Relaxed point defects in Hg3Al2Se6 (C2)

Each is one defect in a periodic cell, named by the atoms that it adds and removes. Nearby atoms may have rearranged, and its site needn't be the most stable one. Unless it was free, the lattice is the bulk crystal's, which may come from another functional.

One Se vacancy (Al12Hg18Se35), relaxed in r2SCAN:
65
Lattice="-3.8534 8.6715 -7.6215 -3.8534 -8.6715 -7.6215 -21.0833 0 -14.973" pbc="T T T"
Se -25.565 1.254 -27.168
Hg -25.99 5.863 -24.897
Se -24.079 -1.561 -24.174
Se -24.01 4.284 -24.205
Al -22.21 -0.087 -23.869
Se -20.298 -1.389 -23.189
Se -22.894 -4.248 -22.198
Se -22.889 1.559 -22.23
Al -20.972 -2.948 -21.471
Al -20.979 2.843 -21.482
Se -19.099 1.373 -21.228
Hg -23.749 -0.074 -20.287
Se -21.593 -1.556 -19.594
Se -21.65 4.156 -19.571
Hg -19.812 -5.561 -18.893
Hg -19.657 0.376 -18.895
Hg -19.683 6.027 -18.85
Se -17.698 -1.56 -18.155
Se -17.709 4.128 -18.2
Hg -16.196 -5.682 -17.732
Hg -15.593 5.686 -17.583
Hg -15.554 -0.099 -17.433
Se -13.48 -1.508 -16.671
Se -13.535 4.269 -16.673
Se -20.207 1.362 -16.56
Al -11.634 -0.005 -16.385
Al -18.33 2.834 -16.262
Al -18.312 -2.904 -16.245
Se -16.375 -4.234 -15.56
Se -9.721 -1.283 -15.613
Se -16.414 1.563 -15.513
Se -12.34 -4.275 -14.758
Se -12.404 1.555 -14.702
Se -19.023 -1.348 -14.546
Al -10.429 -2.959 -13.984
Al -10.492 2.819 -13.929
Al -17.126 -0.027 -13.832
Se -15.302 -1.555 -13.532
Se -15.252 4.268 -13.509
Se -8.804 1.3 -13.23
Hg -13.039 -0.38 -12.942
Hg -13.138 -5.945 -12.799
Hg -13.234 5.8 -12.817
Se -10.915 -1.599 -12.07
Se -11.025 -7.383 -12.04
Se -11.093 4.252 -12.049
Hg -9.088 -5.358 -11.366
Hg -8.916 6.065 -11.288
Se -7.164 -7.37 -10.693
Se -7.345 -1.528 -10.667
Se -13.96 1.079 -10.669
Se -6.941 4.241 -10.702
Hg -9.06 1.554 -10.448
Hg -5.137 -0.274 -9.987
Hg -5.057 -5.874 -9.935
Al -7.801 -2.928 -8.773
Al -7.615 2.904 -8.802
Se -5.912 -4.247 -7.986
Se -5.817 1.512 -8.038
Se -8.514 -1.261 -7.132
Al -6.578 -0.039 -6.337
Se -4.686 4.251 -6.081
Se -4.729 -1.541 -6.018
Hg -2.796 -5.964 -5.459
Hg -2.705 5.774 -5.183
